Relaxed structures: R-3c Ga2O3(10-11) on P42/mnm GeO2(101)

2 cells of Ga2O3(10-11) on 2 of GeO2(101), with [1-10-1] along [10-1]; the film is strained by +3.1% and −4.3% in the plane and +0.5% along its normal. The learned potential PET-MAD placed the film on the substrate, for up to three pairs of terminations. DFT then relaxed up to 6 Å on each side of the interface, with the rest of the substrate held and the rest of the film rigid, and the same atoms of each slab alone.

The interface (36 Ga, 32 Ge and 118 O atoms), relaxed in r2SCAN+rVV10:
186
Lattice="0 5.2558 0 -8.7991 0 0 0 0 51.2" pbc="T T F"
O -8.069 1.678 6.647
O -3.669 1.678 6.647
O -7.333 4.305 6.648
O -2.934 4.305 6.648
Ge -8.42 0.202 7.52
Ge -4.02 0.202 7.52
Ge -6.985 2.829 7.519
Ge -2.585 2.829 7.519
O -5.823 1.628 8.203
O -1.423 1.628 8.203
O -5.18 4.257 8.208
O -0.781 4.257 8.208
O -7.878 0.387 9.244
O -3.478 0.387 9.244
O -7.521 3.014 9.244
O -3.121 3.014 9.244
Ge -6.556 1.548 9.932
Ge -2.156 1.548 9.932
Ge -4.444 4.176 9.933
Ge -0.044 4.176 9.933
O -5.72 0.058 10.682
O -1.32 0.058 10.682
O -5.28 2.686 10.683
O -0.88 2.686 10.683
O -7.451 1.473 11.602
O -3.052 1.473 11.602
O -7.947 4.1 11.602
O -3.547 4.1 11.602
Ge -4.4 2.609 12.343
Ge 0 2.609 12.343
Ge -6.599 5.237 12.343
Ge -2.2 5.237 12.343
O -5.255 1.106 13.078
O -0.856 1.106 13.078
O -5.744 3.734 13.078
O -1.344 3.734 13.078
O -7.943 2.539 14.014
O -3.544 2.539 14.014
O -7.455 5.167 14.014
O -3.055 5.167 14.014
Ge -4.4 1.036 14.75
Ge 0 1.036 14.75
Ge -6.599 3.664 14.75
Ge -2.2 3.664 14.75
O -5.744 2.161 15.485
O -1.344 2.161 15.485
O -5.255 4.789 15.485
O -0.856 4.789 15.485
O -7.943 0.966 16.421
O -3.544 0.966 16.421
O -7.455 3.594 16.421
O -3.055 3.594 16.421
Ge -6.599 2.091 17.156
Ge -2.2 2.091 17.156
Ge -4.4 4.719 17.156
Ge 0 4.719 17.156
O -5.744 0.588 17.892
O -1.344 0.588 17.892
O -5.255 3.216 17.892
O -0.856 3.216 17.892
O -7.455 2.021 18.828
O -3.055 2.021 18.828
O -7.943 4.649 18.828
O -3.544 4.649 18.828
Ge -6.599 0.518 19.563
Ge -2.2 0.518 19.563
Ge -4.4 3.146 19.563
Ge 0 3.146 19.563
O -0.812 1.624 20.271
O -5.266 1.652 20.308
O -5.731 4.278 20.31
O -1.378 4.259 20.278
O -3.088 0.482 21.221
O -7.912 3.091 21.235
O -3.582 3.073 21.241
O -7.431 0.435 21.251
Ge -8.726 1.58 21.938
Ge -2.291 4.22 21.928
Ge -4.439 1.585 22.003
Ge -6.556 4.195 22.02
O -0.91 0.08 22.59
O -1.324 2.701 22.555
O -5.202 0.064 22.721
O -5.753 2.695 22.76
O -7.976 1.454 23.65
O -3.061 4.104 23.624
O -3.475 1.528 23.733
O -7.466 4.1 23.725
Ge -2.004 2.578 24.199
Ge -0.178 5.104 24.195
Ge -4.441 0.046 24.483
Ge -6.567 2.545 24.545
O -0.943 3.729 25.036
O -5.826 1.035 25.091
O -5.205 3.733 25.148
O -1.163 1.17 25.163
O -3.478 0.032 26.154
O -7.532 2.736 26.225
Ga -0.077 1.484 26.782
Ga -4.508 3.889 26.906
O -0.378 4.891 27.227
O -4.824 2.122 27.32
Ga -3.179 1.285 27.563
Ga -7.532 4.108 27.581
O -1.502 2.144 27.779
O -5.826 4.729 27.932
O -7.676 1.223 28.425
O -3.249 3.908 28.428
Ga -5.822 1.35 28.736
Ga -1.39 3.988 28.678
O -3.839 0.954 29.315
O -8.263 3.589 29.257
Ga -0.066 1.65 29.789
Ga -4.473 4.298 29.794
O -1.272 0.155 30.025
O -5.684 2.789 30.055
O -6.002 0.109 30.489
O -1.583 2.724 30.462
Ga -2.741 1.225 30.843
Ga -7.157 3.849 30.832
O -7.855 1.889 31.354
O -3.445 4.498 31.357
Ga -5.879 1.532 31.771
Ga -1.482 4.147 31.756
O -4.005 1.823 32.121
O -8.405 4.451 32.121
O -1.638 0.754 32.563
O -6.037 3.382 32.563
Ga -8.566 1.066 32.922
Ga -4.166 3.694 32.922
O -6.587 0.717 33.367
O -2.187 3.345 33.367
Ga -2.895 1.398 33.835
Ga -7.294 4.026 33.835
O -8.479 2.513 34.188
O -4.079 5.141 34.188
O -4.381 2.486 34.625
O -8.78 5.114 34.625
Ga -5.569 0.971 34.977
Ga -1.17 3.599 34.977
O -1.878 1.652 35.445
O -6.277 4.28 35.445
Ga -8.695 1.304 35.891
Ga -4.295 3.932 35.891
O -6.824 1.618 36.25
O -2.424 4.246 36.25
O -4.456 0.549 36.692
O -0.057 3.177 36.692
Ga -2.586 0.861 37.052
Ga -6.985 3.489 37.052
O -0.606 0.512 37.496
O -5.006 3.14 37.496
Ga -5.713 1.194 37.965
Ga -1.314 3.821 37.965
O -2.498 2.308 38.318
O -6.898 4.936 38.318
O -7.199 2.281 38.754
O -2.8 4.909 38.754
Ga -8.388 0.766 39.106
Ga -3.988 3.394 39.106
O -4.664 1.442 39.517
O -0.264 4.069 39.517
Ga -2.703 1.057 40.054
Ga -7.103 3.685 40.054
O -0.851 1.381 40.385
O -5.25 4.008 40.385
O -7.27 0.263 40.88
O -2.871 2.891 40.88
Ga -5.385 0.618 41.029
Ga -0.986 3.246 41.029
O -3.489 0.192 41.614
O -7.889 2.82 41.614
Ga -8.51 0.862 42.252
O -5.289 1.98 42.307
Ga -4.11 3.49 42.252
O -0.889 4.608 42.307
O -1.249 1.723 43.136
O -5.649 4.351 43.136
Ga -2.713 0.544 43.33
Ga -7.112 3.172 43.33
O -7.305 1.31 43.771
O -2.906 3.938 43.771
Ga -5.537 0.815 43.875
Ga -1.137 3.443 43.875
O -3.926 1.182 44.542
O -8.326 3.81 44.542

The strained slab of R-3c Ga2O3(10-11) alone (36 Ga and 54 O atoms), relaxed in r2SCAN+rVV10:
90
Lattice="0 5.2558 0 -8.7991 0 0 0 0 32" pbc="T T F"
O -7.614 2.615 6.897
O -3.214 5.243 6.897
Ga -8.722 1.395 7.584
Ga -4.322 4.024 7.584
O -4.795 2.236 7.664
O -0.395 4.864 7.664
Ga -3.147 1.379 8.065
Ga -7.547 4.007 8.066
O -1.468 2.187 8.286
O -5.868 4.815 8.286
O -7.662 1.116 9.169
Ga -5.788 1.385 9.188
O -3.263 3.743 9.169
Ga -1.389 4.013 9.188
O -3.889 0.953 9.801
O -8.289 3.581 9.801
Ga -0.086 1.671 10.433
Ga -4.485 4.299 10.433
O -1.31 0.167 10.563
O -5.71 2.795 10.563
O -5.986 0.087 11.069
O -1.586 2.716 11.069
Ga -2.775 1.235 11.374
Ga -7.175 3.863 11.374
O -7.842 1.904 11.95
O -3.442 4.532 11.95
Ga -5.889 1.531 12.33
Ga -1.489 4.159 12.331
O -4.006 1.822 12.689
O -8.406 4.45 12.689
O -1.639 0.753 13.131
O -6.038 3.381 13.131
Ga -8.567 1.065 13.49
Ga -4.168 3.693 13.49
O -6.588 0.716 13.935
O -2.188 3.344 13.935
Ga -2.896 1.397 14.403
Ga -7.296 4.025 14.403
O -8.48 2.512 14.756
O -4.08 5.14 14.756
O -4.382 2.485 15.193
O -8.781 5.113 15.193
Ga -5.57 0.97 15.545
Ga -1.171 3.598 15.545
O -1.879 1.651 16.012
O -6.278 4.279 16.012
Ga -8.696 1.303 16.459
Ga -4.296 3.931 16.459
O -6.825 1.617 16.818
O -2.425 4.245 16.818
O -4.458 0.548 17.26
O -0.058 3.176 17.26
Ga -2.587 0.86 17.62
Ga -6.986 3.488 17.62
O -0.608 0.511 18.064
O -5.007 3.139 18.064
Ga -5.715 1.193 18.532
Ga -1.315 3.821 18.532
O -2.5 2.307 18.886
O -6.899 4.935 18.886
O -7.201 2.28 19.322
O -2.801 4.908 19.322
Ga -8.389 0.765 19.674
Ga -3.99 3.393 19.674
O -4.665 1.441 20.085
O -0.265 4.069 20.085
Ga -2.705 1.056 20.622
Ga -7.104 3.684 20.622
O -0.852 1.38 20.953
O -5.252 4.008 20.953
O -7.271 0.263 21.448
O -2.872 2.89 21.448
Ga -5.387 0.617 21.597
Ga -0.987 3.245 21.597
O -3.49 0.191 22.182
O -7.89 2.819 22.182
Ga -8.511 0.861 22.82
Ga -4.111 3.489 22.82
O -5.29 1.98 22.875
O -0.891 4.607 22.875
O -1.25 1.722 23.703
O -5.65 4.35 23.703
Ga -2.714 0.543 23.898
Ga -7.114 3.171 23.898
O -7.306 1.309 24.339
O -2.907 3.937 24.339
Ga -5.538 0.814 24.442
Ga -1.138 3.442 24.442
O -3.927 1.181 25.11
O -8.327 3.809 25.11
